Relaxed structures from a DFT study of Ru on W's site at the 1/2⟨111⟩ screw dislocation in W (Im-3m)

They can include metastable forms and reference structures, such as a clean host or a free molecule. Learned potentials proposed many of the starting structures, and made any amorphous part.

The defect in the dipole's cell (RuW692), relaxed in PBEsol with the first 510 atoms held:
693
Lattice="27.0911 -24.573 1.3645 27.0911 24.573 -1.3645 0 0 8.1959" pbc="T T T"
W 27.739 21.22 -1.048
W 14.846 12.286 -0.56
W 38.057 12.286 -0.622
W 18.725 10.058 -0.394
W 34.188 10.056 -0.444
W 18.725 14.513 -0.394
W 34.188 14.516 -0.444
W 18.73 5.598 -0.292
W 22.596 7.825 -0.271
W 30.321 7.82 -0.297
W 26.46 10.053 -0.285
W 22.595 12.285 -0.315
W 30.324 12.285 -0.341
W 26.46 14.517 -0.285
W 22.596 16.746 -0.27
W 30.321 16.75 -0.297
W 30.312 3.35 -0.165
W 26.457 5.587 -0.202
W 26.457 18.983 -0.201
W 30.312 21.222 -0.164
W 18.73 1.13 -0.056
W 9.648 3.382 -0.082
W 22.593 3.359 -0.137
W 44.512 5.593 -0.102
W 26.447 1.117 -0.048
W 26.448 23.455 -0.047
W 40.648 3.377 0.072
W 9.663 7.834 0.073
W 34.16 -3.37 0.227
W 14.889 -1.138 0.218
W 38.027 -1.144 0.23
W 40.638 7.83 0.151
W 47.11 -3.366 0.29
W 13.558 5.616 0.33
W 13.552 10.061 0.293
W 4.501 -1.111 0.377
W 43.255 -1.134 0.372
W 50.966 -1.122 0.412
W 36.764 5.599 0.416
W 36.767 10.057 0.356
W 36.767 14.515 0.355
W 14.84 -5.6 0.491
W 8.349 1.134 0.536
W 47.103 1.11 0.531
W 17.436 7.83 0.506
W 32.897 7.823 0.546
W 17.432 12.285 0.46
W 32.9 12.285 0.502
W 32.897 16.749 0.546
W 38.052 -10.062 0.614
W 38.046 -5.617 0.577
W 4.494 3.365 0.618
W 21.306 10.056 0.584
W 29.036 10.053 0.603
W 25.172 12.285 0.616
W 21.306 14.514 0.584
W 29.035 14.518 0.603
W 13.577 1.143 0.677
W 36.715 1.137 0.689
W 17.444 3.369 0.681
W 32.885 3.353 0.693
W 21.307 5.595 0.679
W 29.031 5.586 0.688
W 25.172 7.822 0.658
W 25.172 16.748 0.659
W 21.307 18.976 0.68
W 29.031 18.985 0.689
W 10.966 -7.831 0.756
W 41.941 -7.835 0.835
W 10.956 -3.378 0.835
W 25.167 3.355 0.781
W 43.236 3.365 0.773
W 25.166 21.217 0.783
W 21.302 1.125 0.865
W 29.02 1.113 0.852
W 8.365 5.604 0.854
W 43.219 7.826 0.924
W 7.092 -5.594 1.009
W 41.956 -3.383 0.989
W 17.446 -1.116 1.026
W 32.874 -1.131 0.963
W 45.821 -5.601 1.074
W 39.346 1.143 1.141
W 12.257 3.415 1.137
W 39.347 5.603 1.138
W 12.257 7.837 1.137
W 39.348 10.059 1.138
W 32.874 -18.973 1.198
W 49.684 -3.36 1.23
W 7.067 -1.116 1.246
W 36.739 -3.383 1.285
W 45.821 -1.131 1.311
W 16.141 10.059 1.327
W 35.477 12.286 1.317
W 16.141 14.512 1.328
W 36.754 -7.834 1.438
W 13.556 -3.378 1.437
W 3.211 1.126 1.408
W 49.675 1.114 1.422
W 16.149 5.603 1.419
W 35.477 7.826 1.351
W 35.476 16.746 1.351
W 13.547 -12.287 1.528
W 36.758 -12.287 1.467
W 13.547 -7.831 1.515
W 35.459 3.365 1.501
W 20.017 7.828 1.501
W 23.884 10.054 1.53
W 31.611 10.053 1.461
W 20.015 12.285 1.454
W 27.748 12.285 1.518
W 23.884 14.516 1.531
W 31.611 14.518 1.461
W 20.017 16.743 1.502
W 10.935 1.141 1.594
W 41.98 1.137 1.584
W 7.069 3.37 1.591
W 45.81 3.354 1.582
W 23.882 5.591 1.617
W 31.605 5.588 1.551
W 27.747 7.82 1.56
W 27.747 16.75 1.561
W 23.882 18.98 1.618
W 31.605 18.983 1.552
W 40.643 -10.062 1.658
W 40.648 -5.617 1.696
W 16.163 1.133 1.737
W 31.592 1.111 1.744
W 20.019 3.365 1.655
W 27.739 3.351 1.683
W 27.739 21.22 1.684
W 9.673 -5.6 1.781
W 23.876 1.121 1.778
W 27.728 -23.452 1.859
W 44.527 -7.831 1.871
W 35.441 -1.134 1.903
W 10.956 5.617 1.943
W 41.931 5.599 1.859
W 41.928 10.058 1.919
W 23.865 -21.221 1.955
W 44.535 -3.37 2.048
W 40.669 -1.142 2.046
W 5.793 -3.355 2.058
W 16.145 -3.365 2.138
W 9.624 -1.138 2.056
W 38.057 7.83 2.124
W 38.057 12.286 2.11
W 35.455 -5.603 2.22
W 1.929 -1.114 2.218
W 48.393 -1.127 2.232
W 38.048 3.378 2.202
W 14.85 7.834 2.201
W 14.846 12.286 2.172
W 35.463 -14.513 2.311
W 5.783 1.13 2.329
W 52.247 1.117 2.321
W 18.725 10.058 2.338
W 34.188 10.056 2.288
W 18.725 14.513 2.338
W 34.188 14.516 2.288
W 44.537 1.116 2.394
W 14.865 3.382 2.354
W 48.383 3.351 2.439
W 18.73 5.598 2.44
W 34.182 5.592 2.377
W 30.321 7.82 2.435
W 26.46 10.053 2.447
W 22.595 12.285 2.417
W 30.324 12.285 2.391
W 26.46 14.517 2.447
W 30.321 16.75 2.435
W 39.348 -12.287 2.501
W 12.256 -10.059 2.502
W 39.347 -7.838 2.502
W 12.257 -5.603 2.502
W 39.347 -3.416 2.502
W 12.258 -1.144 2.499
W 26.457 5.587 2.53
W 22.596 7.825 2.461
W 22.596 16.746 2.462
W 26.457 18.983 2.531
W 34.158 1.115 2.613
W 9.648 3.382 2.65
W 22.593 3.359 2.595
W 30.312 3.35 2.567
W 44.512 5.593 2.63
W 30.312 21.222 2.568
W 18.73 1.13 2.676
W 26.447 1.117 2.684
W 26.448 23.455 2.685
W 43.239 -5.604 2.786
W 40.648 3.377 2.804
W 9.663 7.834 2.805
W 26.437 -21.217 2.856
W 8.368 -3.366 2.867
W 40.638 7.83 2.883
W 34.16 -3.37 2.959
W 47.11 -3.366 3.022
W 14.889 -1.138 2.95
W 38.027 -1.144 2.962
W 13.552 10.061 3.025
W 34.168 -16.743 3.132
W 4.501 -1.111 3.109
W 43.255 -1.134 3.104
W 50.966 -1.122 3.144
W 13.558 5.616 3.062
W 36.764 5.599 3.148
W 36.767 10.057 3.088
W 36.767 14.515 3.087
W 14.84 -5.6 3.223
W 17.436 7.83 3.238
W 17.432 12.285 3.192
W 32.9 12.285 3.234
W 38.052 -14.512 3.345
W 38.052 -10.062 3.346
W 38.046 -5.617 3.309
W 8.349 1.134 3.268
W 47.103 1.11 3.263
W 32.897 7.823 3.278
W 21.306 10.056 3.316
W 29.036 10.053 3.335
W 25.172 12.285 3.348
W 21.306 14.514 3.316
W 29.035 14.518 3.335
W 32.897 16.749 3.278
W 13.577 1.143 3.409
W 36.715 1.138 3.421
W 4.494 3.365 3.35
W 17.444 3.369 3.413
W 32.885 3.353 3.425
W 21.307 5.595 3.411
W 29.031 5.586 3.42
W 25.172 7.822 3.39
W 25.172 16.748 3.391
W 21.307 18.976 3.412
W 29.031 18.985 3.421
W 10.966 -7.831 3.488
W 25.167 3.355 3.513
W 43.236 3.365 3.505
W 25.166 21.217 3.515
W 41.941 -7.835 3.567
W 10.956 -3.378 3.567
W 21.302 1.125 3.597
W 29.02 1.113 3.584
W 8.365 5.604 3.586
W 7.092 -5.594 3.741
W 41.956 -3.383 3.721
W 32.874 -1.131 3.695
W 43.219 7.826 3.656
W 29.011 -21.213 3.774
W 45.821 -5.601 3.806
W 17.446 -1.116 3.758
W 32.874 -18.973 3.93
W 39.346 1.143 3.873
W 12.257 3.415 3.869
W 39.347 5.603 3.87
W 12.257 7.837 3.869
W 39.348 10.059 3.87
W 36.739 -3.383 4.017
W 49.684 -3.36 3.962
W 7.067 -1.116 3.978
W 45.821 -1.131 4.042
W 35.477 12.286 4.049
W 3.211 1.126 4.14
W 35.477 7.826 4.083
W 16.141 10.059 4.059
W 16.141 14.512 4.06
W 35.476 16.746 4.083
W 36.758 -12.287 4.199
W 13.547 -7.831 4.247
W 36.754 -7.834 4.17
W 13.556 -3.378 4.169
W 49.675 1.114 4.154
W 35.459 3.365 4.233
W 16.149 5.603 4.151
W 20.017 7.828 4.233
W 31.611 10.053 4.193
W 20.015 12.285 4.186
W 31.611 14.518 4.193
W 20.017 16.743 4.234
W 13.547 -12.287 4.26
W 10.935 1.141 4.326
W 41.98 1.137 4.316
W 7.069 3.37 4.323
W 45.811 3.354 4.314
W 23.882 5.591 4.349
W 31.605 5.588 4.283
W 27.747 7.82 4.292
W 23.884 10.054 4.262
W 27.748 12.285 4.25
W 23.884 14.516 4.263
W 27.747 16.75 4.293
W 31.605 18.983 4.283
W 40.643 -10.062 4.39
W 40.648 -5.617 4.428
W 20.019 3.365 4.387
W 27.739 3.351 4.415
W 23.882 18.98 4.35
W 27.739 21.22 4.416
W 9.673 -5.6 4.513
W 16.163 1.133 4.469
W 23.876 1.121 4.51
W 31.592 1.111 4.475
W 27.728 -23.452 4.591
W 44.527 -7.831 4.603
W 35.441 -1.134 4.635
W 41.931 5.599 4.591
W 23.865 -21.221 4.687
W 10.956 5.617 4.675
W 41.928 10.058 4.651
W 5.793 -3.355 4.79
W 44.535 -3.37 4.78
W 9.624 -1.138 4.788
W 40.669 -1.142 4.778
W 38.057 12.286 4.842
W 16.145 -3.365 4.87
W 38.048 3.378 4.934
W 14.85 7.834 4.933
W 38.057 7.83 4.856
W 14.846 12.286 4.904
W 35.463 -14.513 5.043
W 35.455 -5.603 4.952
W 1.929 -1.114 4.95
W 48.393 -1.127 4.964
W 34.188 10.056 5.02
W 34.188 14.516 5.02
W 5.783 1.13 5.061
W 44.537 1.116 5.126
W 52.247 1.117 5.053
W 14.865 3.382 5.086
W 34.182 5.592 5.109
W 18.725 10.058 5.07
W 22.595 12.285 5.149
W 30.324 12.285 5.123
W 18.725 14.513 5.07
W 39.348 -12.287 5.233
W 12.256 -10.059 5.234
W 39.347 -7.838 5.234
W 12.257 -5.603 5.234
W 39.347 -3.416 5.234
W 12.258 -1.144 5.231
W 48.383 3.351 5.171
W 18.73 5.598 5.172
W 22.596 7.825 5.193
W 30.321 7.82 5.167
W 26.46 10.053 5.179
W 26.46 14.517 5.179
W 22.596 16.746 5.194
W 30.321 16.75 5.167
W 34.158 1.115 5.345
W 22.593 3.359 5.327
W 30.312 3.35 5.299
W 26.457 5.587 5.262
W 26.457 18.983 5.263
W 30.312 21.222 5.3
W 18.73 1.13 5.408
W 26.447 1.117 5.416
W 9.648 3.382 5.382
W 44.512 5.593 5.362
W 26.448 23.455 5.417
W 43.239 -5.604 5.518
W 40.648 3.377 5.536
W 9.663 7.834 5.537
W 26.437 -21.217 5.588
W 8.368 -3.366 5.599
W 40.638 7.83 5.615
W 34.16 -3.37 5.691
W 14.889 -1.138 5.682
W 38.027 -1.144 5.694
W 47.11 -3.366 5.754
W 4.501 -1.111 5.841
W 43.255 -1.134 5.836
W 13.558 5.616 5.794
W 13.552 10.061 5.757
W 36.767 10.057 5.819
W 36.767 14.515 5.819
W 34.168 -16.743 5.864
W 50.966 -1.122 5.876
W 36.764 5.599 5.88
W 17.432 12.285 5.924
W 14.84 -5.6 5.955
W 38.046 -5.617 6.041
W 8.349 1.134 6
W 47.103 1.11 5.995
W 17.436 7.83 5.97
W 32.897 7.823 6.01
W 21.306 10.056 6.048
W 32.9 12.285 5.966
W 21.306 14.514 6.048
W 32.897 16.749 6.01
W 38.052 -14.512 6.077
W 38.052 -10.062 6.078
W 13.577 1.143 6.141
W 4.494 3.365 6.082
W 17.444 3.369 6.145
W 21.307 5.595 6.143
W 25.172 7.822 6.122
W 29.036 10.053 6.067
W 25.172 12.285 6.08
W 29.035 14.518 6.067
W 25.172 16.748 6.123
W 21.307 18.976 6.144
W 10.966 -7.831 6.22
W 36.715 1.138 6.153
W 25.167 3.355 6.245
W 32.885 3.353 6.157
W 43.236 3.365 6.237
W 29.031 5.586 6.152
W 29.031 18.985 6.153
W 25.166 21.217 6.247
W 41.941 -7.835 6.299
W 10.956 -3.378 6.299
W 21.302 1.125 6.329
W 29.02 1.113 6.316
W 8.365 5.604 6.318
W 32.874 -1.131 6.427
W 43.219 7.826 6.388
W 29.011 -21.213 6.506
W 7.092 -5.594 6.473
W 45.821 -5.601 6.538
W 41.956 -3.383 6.453
W 17.446 -1.116 6.49
W 39.346 1.143 6.604
W 12.257 3.415 6.601
W 39.347 5.603 6.602
W 12.257 7.837 6.601
W 39.348 10.059 6.602
W 32.874 -18.973 6.662
W 36.739 -3.383 6.749
W 49.684 -3.36 6.693
W 7.067 -1.116 6.71
W 45.821 -1.131 6.774
W 35.477 7.826 6.815
W 16.141 10.059 6.791
W 35.477 12.286 6.781
W 16.141 14.512 6.792
W 35.476 16.746 6.815
W 36.758 -12.287 6.931
W 36.754 -7.834 6.902
W 13.556 -3.378 6.901
W 3.211 1.126 6.872
W 49.675 1.114 6.886
W 16.149 5.603 6.883
W 31.611 10.053 6.925
W 20.015 12.285 6.918
W 31.611 14.518 6.926
W 13.547 -12.287 6.992
W 13.547 -7.831 6.979
W 41.98 1.137 7.048
W 35.459 3.365 6.965
W 45.81 3.354 7.046
W 31.605 5.588 7.015
W 20.017 7.828 6.965
W 27.747 7.82 7.024
W 23.884 10.054 6.994
W 27.748 12.285 6.982
W 23.884 14.516 6.995
W 20.017 16.743 6.966
W 27.747 16.75 7.025
W 31.605 18.983 7.016
W 40.643 -10.062 7.122
W 10.935 1.141 7.058
W 7.069 3.37 7.055
W 20.019 3.365 7.119
W 27.739 3.351 7.147
W 23.882 5.591 7.081
W 23.882 18.98 7.082
W 9.673 -5.6 7.245
W 40.648 -5.617 7.16
W 16.163 1.133 7.201
W 23.876 1.121 7.242
W 31.592 1.111 7.208
W 27.728 -23.452 7.323
W 44.527 -7.831 7.335
W 41.931 5.599 7.323
W 23.865 -21.221 7.419
W 35.441 -1.134 7.367
W 10.956 5.617 7.407
W 41.928 10.058 7.383
W 5.793 -3.355 7.522
W 44.535 -3.37 7.512
W 9.624 -1.138 7.52
W 40.669 -1.142 7.51
W 16.145 -3.365 7.602
W 38.057 7.83 7.588
W 35.455 -5.603 7.684
W 1.929 -1.114 7.682
W 48.393 -1.127 7.696
W 38.048 3.378 7.666
W 14.85 7.834 7.665
W 35.463 -14.513 7.775
W 5.783 1.13 7.793
W 52.247 1.117 7.785
W 14.865 3.382 7.819
W 34.182 5.592 7.841
W 44.537 1.116 7.858
W 48.383 3.351 7.903
W 39.348 -12.287 7.966
W 12.256 -10.059 7.966
W 39.347 -7.838 7.966
W 12.257 -5.603 7.966
W 39.347 -3.416 7.966
W 12.258 -1.144 7.963
W 34.158 1.115 8.077
W 43.239 -5.604 8.25
W 26.437 -21.217 8.32
W 8.368 -3.366 8.331
W 34.168 -16.743 8.596
W 38.052 -14.512 8.809
W 29.011 -21.213 9.238
W 18.72 -3.355 0.215
W 47.091 5.591 0.723
W 29.011 -3.36 1.043
W 25.157 -1.119 0.955
W 25.147 -18.983 1.108
W 25.147 -5.595 1.107
W 21.293 -3.352 1.072
W 21.283 -16.751 1.205
W 29.008 -16.747 1.177
W 25.144 -14.511 1.191
W 21.286 -12.282 1.249
W 29.004 -12.283 1.223
Ru 25.148 -10.054 1.192
W 21.288 -7.824 1.204
W 29.002 -7.83 1.177
W 32.873 -5.599 1.199
W 32.879 -14.514 1.301
W 32.879 -10.059 1.302
W 17.422 -5.593 1.262
W 17.416 -14.516 1.351
W 17.417 -10.057 1.35
W 20.013 -1.113 1.896
W 27.728 -1.123 1.861
W 27.721 -18.98 2.021
W 27.72 -5.595 2.02
W 23.866 -3.354 1.955
W 31.584 -3.366 1.984
W 23.858 -16.749 2.078
W 31.586 -16.743 2.137
W 27.719 -14.515 2.108
W 23.851 -12.293 2.125
W 27.73 -10.056 2.112
W 23.851 -7.814 2.081
W 31.585 -7.829 2.138
W 20 -5.59 2.087
W 19.994 -14.516 2.178
W 31.588 -12.286 2.185
W 19.996 -10.054 2.177
W 16.128 -12.286 2.321
W 35.462 -10.06 2.312
W 16.129 -7.827 2.288
W 22.584 -1.114 2.787
W 30.302 -1.127 2.774
W 18.72 -3.354 2.947
W 26.437 -3.359 2.856
W 22.573 -18.985 2.951
W 30.296 -18.976 2.96
W 26.432 -16.746 2.98
W 22.568 -14.52 3.038
W 26.421 -12.268 3.009
W 22.59 -10.053 3.022
W 26.42 -7.844 2.964
W 22.572 -5.586 2.951
W 30.295 -5.598 2.959
W 18.707 -16.75 3.094
W 30.296 -14.514 3.054
W 18.707 -12.286 3.137
W 30.3 -10.057 3.057
W 18.709 -7.824 3.093
W 34.168 -7.831 3.134
W 34.172 -12.286 3.179
W 14.838 -10.058 3.284
W 47.091 5.59 3.455
W 25.157 -1.119 3.687
W 25.147 -18.983 3.84
W 25.147 -5.592 3.839
W 21.294 -3.354 3.804
W 29.01 -3.361 3.775
W 21.285 -16.748 3.937
W 29.008 -16.746 3.909
W 25.144 -14.514 3.923
W 25.145 -10.055 3.931
W 21.285 -7.823 3.935
W 29.005 -7.828 3.909
W 32.873 -5.6 3.931
W 32.878 -14.513 4.033
W 21.283 -12.284 3.98
W 29.007 -12.285 3.954
W 32.875 -10.059 4.034
W 17.423 -5.593 3.994
W 17.417 -14.516 4.082
W 17.418 -10.056 4.082
W 20.013 -1.112 4.628
W 27.728 -1.124 4.593
W 27.717 -5.6 4.749
W 23.865 -3.353 4.687
W 31.584 -3.367 4.716
W 27.721 -18.979 4.753
W 23.858 -16.75 4.811
W 27.715 -14.509 4.836
W 27.716 -10.055 4.838
W 23.86 -7.826 4.807
W 20 -5.589 4.82
W 31.586 -16.743 4.869
W 19.994 -14.518 4.911
W 23.858 -12.282 4.85
W 31.589 -12.286 4.918
W 20.002 -10.054 4.906
W 31.586 -7.829 4.871
W 35.462 -10.06 5.044
W 16.129 -7.827 5.02
W 16.129 -12.286 5.054
W 22.585 -1.116 5.518
W 30.302 -1.127 5.506
W 26.437 -3.357 5.588
W 22.574 -18.984 5.682
W 30.296 -18.975 5.692
W 26.432 -16.748 5.711
W 26.43 -7.827 5.714
W 22.577 -5.595 5.686
W 30.296 -5.597 5.691
W 18.72 -3.355 5.678
W 18.708 -16.748 5.825
W 22.573 -14.51 5.772
W 30.297 -14.515 5.786
W 26.43 -12.283 5.758
W 22.573 -10.054 5.771
W 30.289 -10.057 5.791
W 18.708 -7.824 5.825
W 18.706 -12.286 5.869
W 34.17 -12.286 5.911
W 34.166 -7.831 5.865
W 14.838 -10.058 6.015
W 47.091 5.59 6.187
W 25.157 -1.119 6.419
W 21.293 -3.352 6.535
W 29.009 -3.363 6.507
W 25.147 -18.983 6.572
W 29.007 -16.743 6.64
W 25.145 -10.054 6.648
W 29.005 -7.828 6.642
W 25.147 -5.592 6.572
W 21.284 -16.75 6.668
W 25.144 -14.514 6.656
W 21.284 -12.285 6.713
W 29.007 -12.284 6.687
W 21.286 -7.822 6.668
W 17.423 -5.593 6.727
W 32.873 -5.599 6.663
W 17.417 -14.516 6.815
W 32.878 -14.514 6.765
W 17.42 -10.057 6.814
W 32.878 -10.059 6.765
W 27.729 -1.122 7.324
W 23.866 -3.355 7.419
W 31.585 -3.366 7.447
W 20.013 -1.112 7.359
W 27.722 -18.98 7.485
W 23.858 -16.748 7.543
W 27.723 -5.59 7.483
W 31.587 -16.744 7.601
W 19.995 -14.517 7.642
W 27.721 -14.519 7.571
W 23.867 -12.266 7.6
W 31.587 -12.285 7.65
W 19.992 -10.054 7.641
W 27.698 -10.056 7.587
W 23.867 -7.84 7.556
W 31.584 -7.829 7.602
W 20.001 -5.59 7.551
W 16.127 -12.286 7.785
W 35.463 -10.06 7.775
W 16.128 -7.827 7.752
W 30.301 -1.128 8.238
W 26.436 -3.358 8.321
W 22.585 -1.115 8.251
W 22.574 -18.985 8.415
W 30.296 -18.975 8.424
W 26.432 -16.747 8.444
W 26.436 -7.814 8.439
W 22.574 -5.589 8.414
W 30.295 -5.598 8.424
W 22.57 -14.516 8.501
W 30.297 -14.514 8.519
W 26.437 -12.295 8.484
W 22.56 -10.053 8.497
W 30.295 -10.057 8.52
W 18.708 -16.749 8.558
W 18.707 -12.286 8.602
W 34.171 -12.286 8.643
W 18.709 -7.823 8.557
W 34.167 -7.83 8.598
W 14.839 -10.058 8.747
